Relaxed point defects in Ca6Si2O (P21/c)

Each is one defect in a periodic cell, named by the atoms that it adds and removes. Nearby atoms may have rearranged, and its site needn't be the most stable one. Unless it was free, the lattice is the bulk crystal's, which may come from another functional.

One interstitial Al atom (AlCa36O6Si12, charge -3), loosely relaxed in r2SCAN:
55
Lattice="6.7694 6.8818 -0.0024 6.7825 0 9.6078 6.7563 -6.8818 -9.6127" pbc="T T T"
Ca 12.988 0.338 -7.331
Ca 9.895 -3.281 -7.194
Ca 8.79 -5.499 -5.086
Ca 8.746 1.457 -5.089
Ca 12.168 -4.681 -4.96
Ca 8.074 -2.014 -4.955
O 9.902 -3.458 -4.8
O 10.112 3.41 -4.779
Ca 11.389 -1.456 -4.671
Ca 12.033 2.079 -4.448
Si 13.455 -3.18 -2.579
Ca 9.755 -3.602 -2.527
Ca 13.834 -0.136 -2.467
Si 6.651 -3.127 -2.416
Si 10.147 0.246 -2.433
Si 16.856 0.205 -2.375
Ca 9.711 3.393 -2.409
Ca 7.032 0.055 -2.308
Ca 12.198 -4.844 -0.49
Ca 11.558 -1.41 -0.333
Ca 4.819 -1.336 -0.306
Ca 12.211 1.993 -0.338
Ca 18.329 -1.352 -0.248
O 13.524 -6.699 -0.124
O 13.468 0.001 -0.091
O 6.811 -0.075 -0.001
Ca 14.812 -1.951 0.092
Ca 5.526 2.135 0.087
Ca 8.115 -2.044 0.177
Ca 1.99 1.311 0.183
Ca 15.44 1.357 0.238
Ca 8.859 1.226 0.259
Ca 8.066 4.865 0.423
Ca 6.586 -0.122 2.349
Ca 13.177 -0.01 2.318
Ca 10.48 -3.462 2.405
Si 13.49 -3.524 2.367
Si 10.158 -0.484 2.358
Si 3.464 -0.18 2.377
Si 16.622 -0.198 2.377
Si 7.682 2.611 2.382
Si 13.638 3.165 2.366
Ca 10.6 3.503 2.442
Al 5.921 4.256 2.375
Ca 8.158 4.768 4.342
Ca 8.219 -2.119 4.506
Ca 8.988 1.345 4.527
O 10.299 3.452 4.828
Ca 11.476 -1.489 5.047
Ca 12.155 2.101 5.123
Ca 11.471 5.477 5.109
Ca 9.796 3.372 7.14
Ca 7.145 -0.066 7.192
Si 10.22 0.24 7.177
Si 13.488 3.682 7.239

One interstitial Al atom (AlCa36O6Si12, charge -2, atomic moments summing to 0.3 μB), relaxed in r2SCAN:
55
Lattice="6.7694 6.8818 -0.0024 6.7825 0 9.6078 6.7563 -6.8818 -9.6127" pbc="T T T"
Ca 13.149 -0.033 -7.264
Si 6.733 -3.625 -7.207
Si 10.078 -0.131 -7.201
Ca 10.689 -3.126 -7.15
Ca 8.829 -5.414 -5.244
Ca 8.224 -2.025 -5.124
Ca 8.806 1.52 -4.978
O 10.161 -3.264 -4.764
Ca 12.118 -4.766 -4.581
Ca 12.096 2.074 -4.575
Ca 11.481 -1.388 -4.412
Ca 9.775 -3.564 -2.497
Si 6.768 -3.208 -2.488
Si 17.002 0.288 -2.482
Si 13.518 -3.172 -2.374
Ca 7.015 -0.106 -2.379
Ca 14.004 -0.022 -2.401
Si 10.227 0.344 -2.412
Ca 9.949 3.594 -2.432
Ca 18.301 -1.286 -0.385
Ca 12.217 -4.874 -0.277
Ca 11.643 -1.35 -0.336
Ca 12.232 2.042 -0.339
Ca 5.508 2.003 -0.205
O 6.946 -0.013 -0.077
O 20.211 0.008 -0.076
O 13.573 0.043 -0.032
Ca 8.797 1.397 0.002
Ca 8.126 -2.001 0.137
Ca 4.757 -1.261 0.122
Ca 7.991 4.815 0.181
Ca 14.879 -1.99 0.298
Ca 15.5 1.402 0.27
Ca 2.009 1.304 0.362
Ca 7.008 0.171 2.339
Ca 13.205 0.161 2.335
Ca 10.489 -3.329 2.407
Si 10.167 -0.163 2.355
Al 4.237 0.844 2.39
Si 6.892 3.159 2.396
Ca 10.269 3.249 2.417
Si 13.544 3.293 2.356
Si 9.316 6.018 2.403
Ca 8.174 -2.107 4.567
Ca 8.096 4.678 4.603
Ca 8.918 1.397 4.73
Ca 11.36 5.559 4.728
O 10.173 -3.377 4.776
O 10.163 3.369 4.847
Ca 11.537 -1.431 4.97
Ca 12.148 2.153 5.056
Ca 7.105 -0.106 7.227
Ca 9.859 3.388 7.187
Si 13.628 3.591 7.162
Si 10.226 0.17 7.259

One interstitial Al atom (AlCa36O6Si12, atomic moments summing to 0.3 μB), loosely relaxed in r2SCAN:
55
Lattice="6.7694 6.8818 -0.0024 6.7825 0 9.6078 6.7563 -6.8818 -9.6127" pbc="T T T"
Ca 13.14 0.034 -7.277
Si 6.746 -3.666 -7.195
Si 10.111 -0.124 -7.201
Ca 10.734 -3.075 -7.132
Ca 8.835 -5.358 -5.225
Ca 8.21 -2.011 -5.154
Ca 8.81 1.52 -5.013
O 10.166 -3.257 -4.76
Ca 12.09 -4.75 -4.552
Ca 12.081 2.085 -4.555
Ca 11.455 -1.369 -4.382
Ca 9.745 -3.561 -2.485
Si 6.744 -3.183 -2.484
Si 17.011 0.309 -2.495
Si 13.539 -3.173 -2.388
Ca 7.083 -0.09 -2.401
Ca 14.035 -0.046 -2.382
Si 10.253 0.385 -2.386
Ca 9.903 3.57 -2.448
Ca 18.29 -1.266 -0.402
Ca 12.251 2.022 -0.366
Ca 12.2 -4.858 -0.29
Ca 11.64 -1.352 -0.334
Ca 5.525 2.022 -0.236
O 6.917 -0.027 -0.091
O 20.222 0.01 -0.063
Ca 4.802 -1.268 -0.018
O 13.583 0.031 -0.022
Ca 8.132 -2.024 0.125
Ca 8.79 1.379 0.068
Ca 7.95 4.818 0.205
Ca 14.873 -1.996 0.338
Ca 1.972 1.33 0.332
Ca 15.507 1.398 0.29
Ca 6.981 0.031 2.301
Ca 13.177 0.181 2.339
Ca 10.508 -3.323 2.409
Si 10.149 -0.178 2.367
Al 4.215 0.885 2.356
Si 6.943 3.047 2.403
Ca 10.335 3.242 2.438
Si 13.519 3.325 2.359
Si 9.37 6.024 2.412
Ca 8.203 -2.106 4.563
Ca 8.095 4.645 4.58
Ca 8.89 1.406 4.678
O 10.173 -3.383 4.779
Ca 11.341 5.495 4.804
O 10.16 3.368 4.86
Ca 11.538 -1.424 4.998
Ca 12.137 2.119 5.087
Ca 7.107 -0.09 7.242
Si 10.193 0.181 7.243
Ca 9.84 3.359 7.191
Si 13.606 3.635 7.157

One interstitial Al atom (AlCa36O6Si12, charge +2, atomic moments summing to 0.3 μB), relaxed in r2SCAN:
55
Lattice="6.7694 6.8818 -0.0024 6.7825 0 9.6078 6.7563 -6.8818 -9.6127" pbc="T T T"
Ca 13.072 0.191 -7.271
Si 6.777 -3.628 -7.213
Si 10.113 -0.057 -7.204
Ca 10.592 -2.907 -7.04
Ca 8.831 -5.346 -5.24
Ca 8.147 -2.005 -5.084
Ca 8.795 1.512 -5.068
O 10.127 -3.206 -4.71
Ca 12.092 2.097 -4.54
Ca 12.067 -4.71 -4.441
Ca 11.467 -1.343 -4.317
Ca 9.675 -3.559 -2.474
Si 17.033 0.309 -2.485
Ca 9.823 3.475 -2.47
Si 13.564 -3.151 -2.399
Si 6.675 -3.148 -2.444
Ca 7.158 -0.083 -2.4
Ca 14.08 -0.086 -2.414
Si 10.217 0.405 -2.351
Ca 18.314 -1.282 -0.398
Ca 12.264 1.948 -0.404
Ca 12.184 -4.842 -0.323
Ca 11.627 -1.353 -0.339
Ca 5.481 1.969 -0.34
Ca 4.848 -1.352 -0.206
O 6.874 -0.071 -0.084
O 13.585 0.017 -0.032
O 20.25 0.01 -0.018
Ca 8.167 -2.057 0.084
Ca 8.743 1.328 0.175
Ca 14.861 -1.964 0.306
Ca 1.953 1.356 0.35
Ca 15.512 1.387 0.28
Ca 7.943 4.828 0.276
Si 9.801 6.054 2.206
Ca 6.909 -0.248 2.284
Ca 13.166 0.141 2.339
Si 13.575 3.298 2.344
Ca 10.519 -3.322 2.411
Si 10.125 -0.192 2.381
Si 6.744 2.854 2.361
Al 4.349 1.181 2.503
Ca 10.554 3.191 2.457
Ca 8.112 4.693 4.414
Ca 8.22 -2.128 4.592
Ca 8.814 1.418 4.602
O 10.157 -3.402 4.798
O 10.142 3.369 4.801
Ca 11.413 5.449 4.917
Ca 11.517 -1.428 5.041
Ca 12.119 2.074 5.151
Ca 9.767 3.362 7.129
Si 10.196 0.232 7.227
Si 13.56 3.693 7.199
Ca 7.153 -0.068 7.272
